Relaxed surfaces of KBaYMoO6 (F-43m)

Miller indices refer to the conventional cell with roughly a = 8.3 Å. A slab's termination, or an adsorbate's site, needn't be the most stable one. Unless it was free, the lattice is the bulk crystal's, which may come from another functional.

A (100) slab (3 Ba, 3 K, 3 Mo, 18 O and 3 Y atoms), relaxed in r2SCAN with the first 10 atoms held:
30
Lattice="5.8887 0 0 0 5.8887 0 0 0 26.3696" pbc="T T F"
O 2.944 2.944 12.064
K 2.944 0 12.224
Ba 0 2.944 12.224
O 0 0 12.383
Mo 0 0 14.306
O 1.359 1.359 14.306
O 4.529 1.359 14.306
Y 2.944 2.944 14.306
O 1.359 4.529 14.306
O 4.529 4.529 14.306
O 0 0 7.906
K 0 2.944 8.048
Ba 2.944 0 8.152
O 2.944 2.944 8.205
Y 0 0 9.979
Mo 2.944 2.944 10.042
O 1.594 1.582 10.15
O 4.295 1.582 10.15
O 1.594 4.307 10.15
O 4.295 4.307 10.15
O 0 0 16.396
Ba 2.944 0 16.367
K 0 2.944 16.413
O 2.944 2.944 16.53
Mo 2.944 2.944 18.324
Y 0 0 18.518
O 1.636 1.612 18.584
O 4.252 1.612 18.584
O 1.636 4.277 18.584
O 4.252 4.277 18.584

A (100) slab (6 Ba, 6 K, 6 Mo, 36 O and 6 Y atoms), relaxed in r2SCAN:
60
Lattice="8.3279 0 0 0 8.3279 0 0 0 28.2919" pbc="T T F"
O 0.256 0.051 8.125
O 3.908 4.112 8.125
K 2.082 6.246 8.152
Ba 2.082 2.082 8.323
O 2.12 0.004 9.888
O 2.044 4.159 9.888
Mo 4.209 4.191 9.887
Mo 8.283 8.301 9.887
O 6.462 0.048 10.024
O 0.07 1.972 9.972
O 4.094 2.192 9.972
O 6.03 4.116 10.024
O 4.073 6.08 9.995
O 0.091 6.412 9.995
Y 8.244 4.182 10.12
Y 4.248 8.31 10.12
O 0.164 0.019 11.882
O 4 4.145 11.882
K 2.082 2.082 12.037
Ba 2.082 6.246 11.993
Ba 6.246 2.082 12.077
K 6.246 6.246 12.098
O 8.241 4.185 12.219
O 4.251 8.306 12.219
Y 0.047 0 14.146
O 2.311 0 14.146
Mo 4.195 0 14.146
O 6.13 0 14.146
O 4.203 1.909 14.131
O 8.289 2.255 14.131
O 1.853 4.164 14.146
Y 4.116 4.164 14.146
O 6.361 4.164 14.146
Mo 8.297 4.164 14.146
O 8.289 6.073 14.161
O 4.203 6.419 14.161
O 4.251 0.021 16.073
O 8.241 4.142 16.073
K 6.246 2.082 16.193
Ba 6.246 6.246 16.215
Ba 2.082 2.082 16.299
K 2.082 6.246 16.254
O 4 4.183 16.41
O 0.164 8.309 16.41
Y 4.248 0.018 18.172
Y 8.244 4.146 18.172
O 0.091 1.916 18.297
O 4.073 2.248 18.297
O 6.03 4.212 18.267
O 4.094 6.136 18.32
O 0.07 6.356 18.32
O 6.462 8.28 18.267
Mo 8.283 0.027 18.405
Mo 4.209 4.137 18.405
O 2.044 4.168 18.404
O 2.12 8.323 18.404
Ba 2.082 6.246 19.969
K 2.082 2.082 20.14
O 3.908 4.215 20.167
O 0.256 8.276 20.167

A (110) slab (4 Ba, 4 K, 4 Mo, 24 O and 4 Y atoms), relaxed in r2SCAN:
40
Lattice="5.8887 0 0 0 8.3279 0 0 0 27.3516" pbc="T T F"
O 1.542 8.295 8.018
O 4.346 8.295 8.018
Mo 2.944 0.066 9.072
O 2.944 6.325 9.2
K 0 1.878 9.294
O 2.944 1.978 9.28
Ba 0 6.563 9.341
Y 2.944 4.209 9.427
O 1.317 4.152 10.705
O 4.572 4.152 10.705
O 1.576 8.308 10.711
O 4.312 8.308 10.711
Ba 2.944 1.968 12.1
K 2.944 6.314 12.137
O 0 2.253 12.183
Mo 0 4.163 12.216
O 0 6.061 12.18
Y 0 8.327 12.204
O 1.391 4.159 13.45
O 4.498 4.159 13.45
O 1.554 8.323 13.901
O 4.335 8.323 13.901
Y 2.944 4.163 15.148
Mo 2.944 8.327 15.136
O 2.944 1.897 15.171
K 0 2.15 15.215
O 2.944 6.417 15.169
Ba 0 6.131 15.252
O 1.368 4.144 16.641
O 4.521 4.144 16.641
O 1.627 8.316 16.647
O 4.261 8.316 16.647
Y 0 0.045 17.925
Ba 2.944 2.399 18.011
K 2.944 6.042 18.058
O 0 6.142 18.071
O 0 2.161 18.152
Mo 0 4.229 18.279
O 1.402 4.131 19.333
O 4.487 4.131 19.333

A (210) slab (6 Ba, 6 K, 6 Mo, 36 O and 6 Y atoms), relaxed in r2SCAN with the first 29 atoms held:
60
Lattice="8.3279 0 0 -4.164 9.3109 0 0 0 27.6899" pbc="T T F"
Y 0 1.862 11.482
O 2.242 1.862 11.482
Mo 4.164 1.862 11.482
O 6.086 1.862 11.482
O 0 6.446 11.624
O 4.164 3.582 12.341
K -2.082 8.38 12.413
Ba 2.082 8.38 12.413
O 0 3.867 12.484
O 4.164 1.003 13.201
O -1.922 5.587 13.344
Mo 0 5.587 13.344
O 1.922 5.587 13.344
Y 4.164 5.587 13.344
O 0 0.86 13.487
O 0 7.306 14.203
Ba 2.082 2.793 14.275
K 6.246 2.793 14.275
O 4.164 7.592 14.346
O 0 4.727 15.063
Mo 0 0 15.206
O 1.922 0 15.206
Y 4.164 0 15.206
O 6.406 0 15.206
O 4.164 4.584 15.349
O 0 1.719 16.066
Ba -2.082 6.518 16.137
K 2.082 6.518 16.137
O 4.164 2.005 16.208
O 4.205 8.488 8.064
Ba 1.803 0.998 8.896
K 6.397 0.985 8.856
O 4.214 5.757 8.856
O 0.079 2.711 9.503
O -2.119 7.403 9.536
Mo 4.084 7.411 9.485
O 2.172 7.457 9.62
O 4.171 2.547 9.776
Y -0.04 7.48 9.792
K 2.187 4.568 10.437
Ba 6.006 4.611 10.441
O 4.172 0.049 10.637
O 4.215 9.126 10.624
O 4.19 6.555 11.384
Y -0.023 3.803 16.947
O 2.212 3.657 17.05
O 4.156 8.523 17.043
Mo 4.102 3.713 17.139
O 6.16 3.709 17.052
O 0.007 8.573 17.377
Ba 6.098 1.015 17.816
O 4.175 5.516 17.843
K 2.191 0.965 17.892
O 0.061 5.684 18.21
O 4.263 2.808 18.668
Y 4.128 7.32 18.788
O -1.942 7.567 18.76
Mo -0.001 7.359 18.892
O 1.944 7.754 18.895
O -0.055 7.55 20.585

A (311) slab (5 Ba, 5 K, 5 Mo, 30 O and 5 Y atoms), relaxed in r2SCAN with the first 16 atoms held:
50
Lattice="5.8887 0 0 -2.9444 9.7653 0 0 0 28.3548" pbc="T T F"
Y 0 5.327 12.246
O 2.944 1.844 12.729
Ba 0 1.776 12.874
O -1.585 6.76 12.922
O 1.585 6.76 12.922
Mo 2.944 7.99 13.502
K 2.944 4.439 14.129
O -1.585 9.219 14.081
O 1.585 9.219 14.081
O 0 4.371 14.274
Y 2.944 0.888 14.757
O 2.944 7.17 15.24
O 1.359 2.322 15.433
O 4.529 2.322 15.433
Ba 0 7.102 15.385
Mo 0 3.551 16.012
O 0.004 6.364 7.201
Mo -0.005 7.331 8.608
O -1.497 8.288 8.756
O 1.466 8.32 8.754
K 0.002 3.549 9.147
O 2.946 3.597 9.366
Y -0.001 0.012 9.802
O 0.005 6.216 10.035
O 1.54 1.427 10.365
O 4.357 1.432 10.372
Ba 2.945 6.026 10.581
Mo 2.944 2.638 10.905
O 1.562 3.922 11.543
O 4.324 3.927 11.546
O 2.944 8.744 11.594
K 0.001 8.996 11.815
O -1.347 4.785 16.478
O 1.351 4.789 16.589
K -2.927 9.754 16.643
O 0.02 9.661 16.711
Y 3.012 6.168 17.308
O -0.073 2.71 17.738
O -1.203 7.564 17.754
O 1.553 7.784 17.96
Ba 2.83 2.823 18.161
Mo 0.055 8.804 18.563
O 1.324 0.023 19.083
O 3.982 0.52 19.188
K 0.174 5.241 19.268
O 3.179 5.439 19.258
Y 0.054 1.594 19.647
O 0.028 7.886 20.135
O 1.294 3.013 20.247
Ba 3.145 7.612 20.259
